Relaxed crystal structures

Hf5TiC4 (C2/m), relaxed in r2SCAN:
{"group": "C2/m", "cell": {"a": 14.014, "b": 3.256, "c": 6.495, "beta": 104.11}, "sites": [["Ti", "2a", 0, 0, 0], ["Hf", "2c", 0, 0, 0.5], ["Hf", "4i", 0.3376, 0, 0.6801], ["Hf", "4i", 0.3359, 0, 0.1513], ["C", "4i", 0.1662, 0, 0.0882], ["C", "4i", 0.4986, 0, 0.7536]]}

Sc6Ti3C7 (P-31m), relaxed in r2SCAN:
{"group": "P-31m", "cell": {"a": 5.569, "c": 8.022}, "sites": [["Sc", "6k", 0.3184, 0, 0.1895], ["Ti", "1b", 0, 0, 0.5], ["Ti", "2d", "1/3", "2/3", 0.5], ["C", "1a", 0, 0, 0], ["C", "6k", 0.6646, 0, 0.3451]]}

Sc6Hf6Ti4C11 (R-3m), relaxed in r2SCAN:
{"group": "R-3m", "cell": {"a": 6.478, "c": 31.945}, "sites": [["Sc", "18h", 0.8407, 0.1593, 0.0424], ["Ti", "6c", 0, 0, 0.385], ["Ti", "6c", 0, 0, 0.1264], ["Hf", "18h", 0.4986, 0.5014, 0.1268], ["C", "3a", 0, 0, 0], ["C", "18h", 0.1713, 0.8287, 0.0826], ["C", "3b", 0, 0, 0.5], ["C", "9d", 0.5, 0, 0.5]]}

Sc3Hf2TiC4 (P3m1), relaxed in r2SCAN:
{"group": "P3m1", "cell": {"a": 6.538, "c": 8.069}, "sites": [["Sc", "3d", 0.8372, 0.1628, 0.175], ["Sc", "3d", 0.1587, 0.8413, 0.838], ["Ti", "1b", "1/3", "2/3", 0.2093], ["Ti", "1c", "2/3", "1/3", 0.7976], ["Hf", "1a", 0, 0, 0.5056], ["Hf", "3d", 0.5055, 0.4945, 0.4959], ["C", "1a", 0, 0, 0.0013], ["C", "1c", "2/3", "1/3", 0.3375], ["C", "3d", 0.1732, 0.8268, 0.3356], ["C", "3d", 0.8277, 0.1723, 0.6732]]}

Sc3Hf2TiC4 (P-3m1), relaxed in r2SCAN:
{"group": "P-3m1", "cell": {"a": 6.539, "c": 16.142}, "sites": [["Sc", "6i", 0.8383, 0.1617, 0.086], ["Sc", "6i", 0.1594, 0.8406, 0.4166], ["Ti", "2d", "1/3", "2/3", 0.1053], ["Ti", "2d", "2/3", "1/3", 0.3983], ["Hf", "2c", 0, 0, 0.2517], ["Hf", "6i", 0.5058, 0.4942, 0.2469], ["C", "1a", 0, 0, 0], ["C", "1b", 0, 0, 0.5], ["C", "2d", "2/3", "1/3", 0.1673], ["C", "6i", 0.1734, 0.8266, 0.167], ["C", "6i", 0.8279, 0.1721, 0.3358]]}

Sc3Hf2TiC4 (P-3m1), relaxed in LDA:
{"group": "P-3m1", "cell": {"a": 6.431, "c": 15.843}, "sites": [["Sc", "6i", 0.8377, 0.1623, 0.0855], ["Sc", "6i", 0.1599, 0.8401, 0.4167], ["Ti", "2d", "1/3", "2/3", 0.1035], ["Ti", "2d", "2/3", "1/3", 0.3994], ["Hf", "2c", 0, 0, 0.2515], ["Hf", "6i", 0.5053, 0.4947, 0.2471], ["C", "1a", 0, 0, 0], ["C", "1b", 0, 0, 0.5], ["C", "2d", "2/3", "1/3", 0.1668], ["C", "6i", 0.173, 0.827, 0.1663], ["C", "6i", 0.8283, 0.1717, 0.3363]]}

Sc3Ti3C4 (P-3m1), relaxed in r2SCAN:
{"group": "P-3m1", "cell": {"a": 6.363, "c": 15.788}, "sites": [["Sc", "6i", 0.8378, 0.1622, 0.0884], ["Sc", "6i", 0.1613, 0.8387, 0.4141], ["Ti", "2d", "1/3", "2/3", 0.1102], ["Ti", "2d", "2/3", "1/3", 0.3964], ["Ti", "2c", 0, 0, 0.2521], ["Ti", "6i", 0.5094, 0.4906, 0.247], ["C", "1a", 0, 0, 0], ["C", "1b", 0, 0, 0.5], ["C", "2d", "2/3", "1/3", 0.1719], ["C", "6i", 0.173, 0.827, 0.1736], ["C", "6i", 0.828, 0.172, 0.3309]]}

Lu3Hf2TiC4 (P-3m1), relaxed in r2SCAN:
{"group": "P-3m1", "cell": {"a": 6.669, "c": 16.647}, "sites": [["Lu", "6i", 0.8361, 0.1639, 0.0864], ["Lu", "6i", 0.1628, 0.8372, 0.416], ["Ti", "2d", "1/3", "2/3", 0.112], ["Ti", "2d", "2/3", "1/3", 0.3927], ["Hf", "2c", 0, 0, 0.2519], ["Hf", "6i", 0.5067, 0.4933, 0.2474], ["C", "1a", 0, 0, 0], ["C", "1b", 0, 0, 0.5], ["C", "2d", "2/3", "1/3", 0.1716], ["C", "6i", 0.1747, 0.8253, 0.1705], ["C", "6i", 0.8266, 0.1734, 0.3329]]}

ScHfTiC2 (P-3m1), relaxed in r2SCAN:
{"group": "P-3m1", "cell": {"a": 6.478, "c": 15.794}, "sites": [["Sc", "6i", 0.8398, 0.1602, 0.0929], ["Sc", "2d", "1/3", "2/3", 0.0992], ["Ti", "6i", 0.1521, 0.8479, 0.4211], ["Ti", "2d", "2/3", "1/3", 0.4149], ["Hf", "2c", 0, 0, 0.2599], ["Hf", "6i", 0.5043, 0.4957, 0.2563], ["C", "1a", 0, 0, 0], ["C", "1b", 0, 0, 0.5], ["C", "2d", "2/3", "1/3", 0.1759], ["C", "6i", 0.1687, 0.8313, 0.1758], ["C", "6i", 0.8317, 0.1683, 0.3486]]}

Sc3Ti3C4 (C2/m), relaxed in r2SCAN:
{"group": "C2/m", "cell": {"a": 5.507, "b": 9.538, "c": 10.657, "beta": 99.94}, "sites": [["Sc", "4i", 0.3829, 0, 0.1484], ["Sc", "8j", 0.3804, 0.3335, 0.1427], ["Ti", "4i", 0.1016, 0, 0.3787], ["Ti", "8j", 0.1385, 0.321, 0.3787], ["C", "4h", 0, 0.1667, 0.5], ["C", "4i", 0.7549, 0, 0.2649], ["C", "8j", 0.7546, 0.3333, 0.2648]]}

Sc3Ti3C4 (Cm), relaxed in r2SCAN:
{"group": "Cm", "cell": {"a": 5.532, "b": 9.563, "c": 5.524, "beta": 109.66}, "sites": [["Sc", "2a", 0.767, 0, 0.277], ["Sc", "4b", 0.7579, 0.3381, 0.2916], ["Ti", "2a", 0.2307, 0, 0.7616], ["Ti", "4b", 0.2629, 0.3436, 0.7589], ["C", "2a", 0.0032, 0, 0.0104], ["C", "2a", 0.5184, 0, 0.5544], ["C", "4b", 0.5158, 0.3325, 0.5547]]}

Sc3Hf2TiC4 (P-3m1), relaxed in r2SCAN:
{"group": "P-3m1", "cell": {"a": 6.544, "c": 8.037}, "sites": [["Sc", "6i", 0.831, 0.169, 0.1783], ["Ti", "2d", "1/3", "2/3", 0.2028], ["Hf", "1b", 0, 0, 0.5], ["Hf", "3f", 0.5, 0, 0.5], ["C", "2d", "2/3", "1/3", 0.3294], ["C", "6i", 0.1714, 0.8286, 0.3276]]}

Sc12Hf6Ti6C17 (P-3m1), relaxed in r2SCAN:
{"group": "P-3m1", "cell": {"a": 6.503, "c": 16.106}, "sites": [["Sc", "6i", 0.8381, 0.1619, 0.0879], ["Sc", "6i", 0.1685, 0.8315, 0.4098], ["Ti", "2d", "1/3", "2/3", 0.1057], ["Ti", "2d", "2/3", "1/3", 0.3973], ["Ti", "2c", 0, 0, 0.2518], ["Hf", "6i", 0.5013, 0.4987, 0.2493], ["C", "1a", 0, 0, 0], ["C", "2d", "2/3", "1/3", 0.1655], ["C", "2d", "1/3", "2/3", 0.3363], ["C", "6i", 0.1714, 0.8286, 0.1671], ["C", "6i", 0.8306, 0.1694, 0.3355]]}

Sc3Hf2TiC4 (C2/m), relaxed in r2SCAN:
{"group": "C2/m", "cell": {"a": 11.345, "b": 6.547, "c": 9.821, "beta": 125.28}, "sites": [["Sc", "4i", 0.919, 0, 0.1766], ["Sc", "8j", 0.1733, 0.2544, 0.1777], ["Ti", "4i", 0.4354, 0, 0.2031], ["Hf", "4i", 0.2469, 0, 0.4965], ["Hf", "4h", 0, 0.2469, 0.5], ["C", "4i", 0.8323, 0, 0.333], ["C", "4i", 0.3342, 0, 0.3234], ["C", "8j", 0.0783, 0.2583, 0.3278]]}

Sc3Hf2TiC4 (C2/m), relaxed in r2SCAN:
{"group": "C2/m", "cell": {"a": 5.67, "b": 9.746, "c": 10.892, "beta": 99.49}, "sites": [["Sc", "4i", 0.3783, 0, 0.1438], ["Sc", "8j", 0.3787, 0.3331, 0.1394], ["Ti", "4i", 0.0938, 0, 0.3728], ["Hf", "8j", 0.1283, 0.3264, 0.3763], ["C", "4h", 0, 0.1602, 0.5], ["C", "4i", 0.7543, 0, 0.2572], ["C", "8j", 0.7466, 0.3351, 0.2564]]}
